Relaxed structures from a DFT study of these cases:
- Hf(NO3)4 adsorbed on amorphous TiO2 with 4.1 OH per nm²
- the reaction Hf(NO3)4 → Hf(NO3)3* + NO3* on amorphous TiO2 with 4.1 OH per nm²
- the reaction O-H* + Hf(NO3)4 → O-Hf(NO3)3* + HNO3 on amorphous TiO2 with 4.1 OH per nm²

They can include metastable forms and reference structures, such as a clean host or a free molecule. Learned potentials proposed many of the starting structures, and made any amorphous part.

A slab (H5HfN3O84Ti36), relaxed in r2SCAN+rVV10 with the first 47 atoms held:
129
Lattice="13 0 0 -6.5 11.2583 0 0 0 32.5" pbc="T T F"
O 7.145 3.862 6
O -3.152 5.491 6.403
O 4.19 3.112 6.476
O 3.922 0.177 6.751
Ti 8.773 4.061 6.781
O -2.293 8.465 6.923
O 9.6 2.466 7.042
Ti 5.65 3.967 7.07
Ti -2.344 6.75 7.476
Ti 3.905 1.723 7.724
O 5.365 5.664 7.66
Ti -2.189 10.043 7.885
O -0.652 6.258 7.987
Ti 9.406 1.253 8.396
O 8.118 4.448 8.43
O 4.618 8.38 8.356
O 4.009 11.092 8.418
O 5.609 2.754 8.466
O 7.615 0.843 8.588
O 2.293 1.978 8.579
O -0.467 9.516 8.633
O -3.709 9.711 8.83
Ti 5.281 6.845 9.042
O 4.681 0.531 9.054
O -3.212 6.684 9.059
O 7.301 7.459 9.077
O 1.489 4.777 9.332
O 6.505 10.214 9.358
Ti 4.756 9.804 9.48
Ti 6.247 1.338 9.596
Ti 8.244 5.801 9.605
Ti 0.102 5.889 9.558
Ti -5.104 9.102 9.731
O 9.808 2.031 9.946
O 3.756 6.204 9.909
Ti 1.299 1.832 10.098
Ti 0.307 9.35 10.187
O 2.165 9.78 10.227
O -0.526 1.768 10.281
O 6.402 5.481 10.282
O 0.693 7.411 10.531
Ti 2.87 4.807 10.566
O -1.097 5.112 10.661
O 4.293 3.589 10.766
O 5.373 8.192 10.752
O -0.17 11.157 10.923
O 1.778 0.325 10.963
O 6.782 2.567 11.08
Ti 10.988 1.426 11.198
O 8.901 5.031 11.152
O -1.396 8.987 11.244
O 1.805 3.082 11.342
O 4.389 10.726 11.274
Ti 5.809 4.253 11.438
O -4.392 8.775 11.434
Ti -2.454 4.951 11.835
Ti 2.665 10.121 11.954
O 1.957 5.521 12.096
O 8.77 0.72 12.161
O 10.702 3.056 12.152
O 4.681 5.598 12.346
Ti 1.498 7.293 12.308
Ti -2.82 8.581 12.321
Ti 5.059 7.511 12.36
O 3.12 8.136 12.357
O 0.931 9.353 12.421
O -2.462 6.766 12.514
Ti -0.747 10.413 12.627
Ti 2.148 0.075 12.73
Ti 7.456 1.83 12.685
O -2.694 10.616 12.736
O 6.787 6.988 12.997
O 11.913 1.187 13.093
Ti 1.866 3.383 13.212
O 6.308 3.899 13.321
O 6.256 0.727 13.475
O 5.452 8.989 13.462
O 2.155 1.637 13.583
O -5.592 10.341 13.634
O -2.209 4.76 13.79
Ti -1.459 3.011 13.887
O 0.504 6.897 13.869
O -1.179 9.072 13.888
Ti 5.414 10.809 13.92
O 0.263 3.668 13.968
H 0.324 5.956 14.032
Ti 7.312 8.359 14.012
O 3.476 10.499 14.015
O 8.361 2.616 14.13
O -3.8 8.188 14.056
O 3.249 4.032 14.203
Ti 4.772 4.961 14.161
Ti -2.944 6.445 14.416
O 4.345 6.717 14.625
O 8.512 5.619 14.993
H 7.05 0.375 15.052
Ti 7.465 4.179 15.057
Ti -0.418 8.304 15.347
O 10.766 2.427 15.381
O 1.352 8.934 15.377
O 7.852 0.365 15.605
O -1.705 6.905 15.562
Ti 2.687 10.073 15.624
O 5.865 4.757 15.66
O 6.708 8.11 15.714
O 5.776 11.13 15.668
Ti 9.039 1.894 15.805
Ti 5.001 7.547 16.106
H 6.315 10.484 16.146
O 3.958 8.964 16.393
O 8.141 3.226 16.537
O 2.162 5.712 16.664
O -1.02 9.392 16.658
O 9.825 0.359 16.813
H 10.798 0.35 16.832
H -1.938 9.461 16.935
O 2.445 1.687 17.041
O 3.86 3.353 17.025
O 0.484 6.998 17.231
N 2.794 2.742 17.462
N 1.472 6.374 17.506
O 4.787 6.507 17.609
Hf 3.676 5.114 18.263
O 2.179 3.399 18.377
O 1.922 6.319 18.712
O 5.087 3.955 19.472
O 3.77 5.375 20.408
N 4.726 4.509 20.584
O 5.199 4.259 21.638

A slab (H6HfN4O87Ti36), relaxed in r2SCAN+rVV10 with the first 47 atoms held:
134
Lattice="13 0 0 -6.5 11.2583 0 0 0 32.5" pbc="T T F"
O 7.145 3.862 6
O -3.152 5.491 6.403
O 4.19 3.112 6.476
O 3.922 0.177 6.751
Ti 8.773 4.061 6.781
O -2.293 8.465 6.923
O 9.6 2.466 7.042
Ti 5.65 3.967 7.07
Ti -2.344 6.75 7.476
Ti 3.905 1.723 7.724
O 5.365 5.664 7.66
Ti -2.189 10.043 7.885
O -0.652 6.258 7.987
Ti 9.406 1.253 8.396
O 8.118 4.448 8.43
O 4.618 8.38 8.356
O 4.009 11.092 8.418
O 5.609 2.754 8.466
O 7.615 0.843 8.588
O 2.293 1.978 8.579
O -0.467 9.516 8.633
O -3.709 9.711 8.83
Ti 5.281 6.845 9.042
O 4.681 0.531 9.054
O -3.212 6.684 9.059
O 7.301 7.459 9.077
O 1.489 4.777 9.332
O 6.505 10.214 9.358
Ti 4.756 9.804 9.48
Ti 6.247 1.338 9.596
Ti 8.244 5.801 9.605
Ti 0.102 5.889 9.558
Ti -5.104 9.102 9.731
O 9.808 2.031 9.946
O 3.756 6.204 9.909
Ti 1.299 1.832 10.098
Ti 0.307 9.35 10.187
O 2.165 9.78 10.227
O -0.526 1.768 10.281
O 6.402 5.481 10.282
O 0.693 7.411 10.531
Ti 2.87 4.807 10.566
O -1.097 5.112 10.661
O 4.293 3.589 10.766
O 5.373 8.192 10.752
O -0.17 11.157 10.923
O 1.778 0.325 10.963
O 6.769 2.557 11.086
O 8.891 5.011 11.142
Ti 10.986 1.424 11.201
O -1.399 8.986 11.248
O 1.812 3.082 11.342
O 4.394 10.716 11.281
Ti 5.808 4.257 11.441
O -4.406 8.81 11.44
Ti -2.463 4.953 11.826
Ti 2.678 10.103 11.939
O 8.803 0.708 12.138
O 10.706 3.06 12.145
O 1.978 5.529 12.1
Ti 1.514 7.298 12.265
Ti -2.836 8.582 12.322
O 4.699 5.601 12.366
Ti 5.075 7.52 12.368
O 3.135 8.15 12.363
O 0.946 9.319 12.402
O -2.52 6.764 12.493
Ti 2.14 0.048 12.73
Ti 7.444 1.753 12.651
Ti -0.735 10.308 12.688
O -2.698 10.595 12.784
O 6.795 7.037 12.982
O 11.886 1.187 13.109
Ti 1.88 3.354 13.213
O 6.325 3.9 13.317
O 6.341 0.627 13.538
O 5.408 9.014 13.491
O 2.143 1.611 13.587
O 0.359 6.884 13.717
O -5.613 10.357 13.66
O -2.219 4.772 13.78
Ti -1.444 3.033 13.87
O 0.268 3.69 13.929
O -1.154 8.996 13.891
H 0.337 5.94 13.955
Ti 7.297 8.399 14.031
Ti 5.36 10.823 13.973
O 8.333 2.521 14.13
O -3.811 8.213 14.055
O 3.27 3.998 14.19
Ti 4.775 4.943 14.184
O 3.436 10.593 14.154
Ti -2.992 6.456 14.397
O 4.378 6.679 14.672
O 8.456 5.625 14.93
Ti 7.465 4.154 15.013
H 7.029 0.474 15.056
O 1.353 8.97 15.268
O 10.782 2.486 15.385
Ti -0.268 8.055 15.356
O -1.799 6.931 15.577
O 5.878 4.653 15.678
O 6.717 8.11 15.717
O 5.777 11.17 15.713
Ti 9.081 1.928 15.782
H -1.878 9.946 15.847
Ti 2.696 10.025 15.772
O 7.584 0.441 15.881
O 0.861 6.385 16.102
Ti 5.028 7.504 16.165
H 6.344 10.555 16.2
O 4.88 1.277 16.303
O -1.053 9.752 16.31
O 3.96 8.944 16.428
O 8.22 3.258 16.521
H 10.843 0.416 16.716
O 9.864 0.427 16.775
N 4.866 2.196 17.211
O 4.122 3.117 17.219
N 0.653 6.684 17.334
O -0.047 7.751 17.449
Hf -0.298 11.211 17.526
H 5.171 5.576 17.694
O 4.972 6.519 17.652
O 1.552 9.936 17.818
O 5.76 1.986 18.129
O 1.063 6.048 18.254
O -2.368 11.031 18.361
N 2.044 10.719 18.763
O 7.858 0.529 18.892
O -0.718 10.084 19.343
N -2.001 10.276 19.338
O 3 10.439 19.394
O -2.74 9.804 20.134
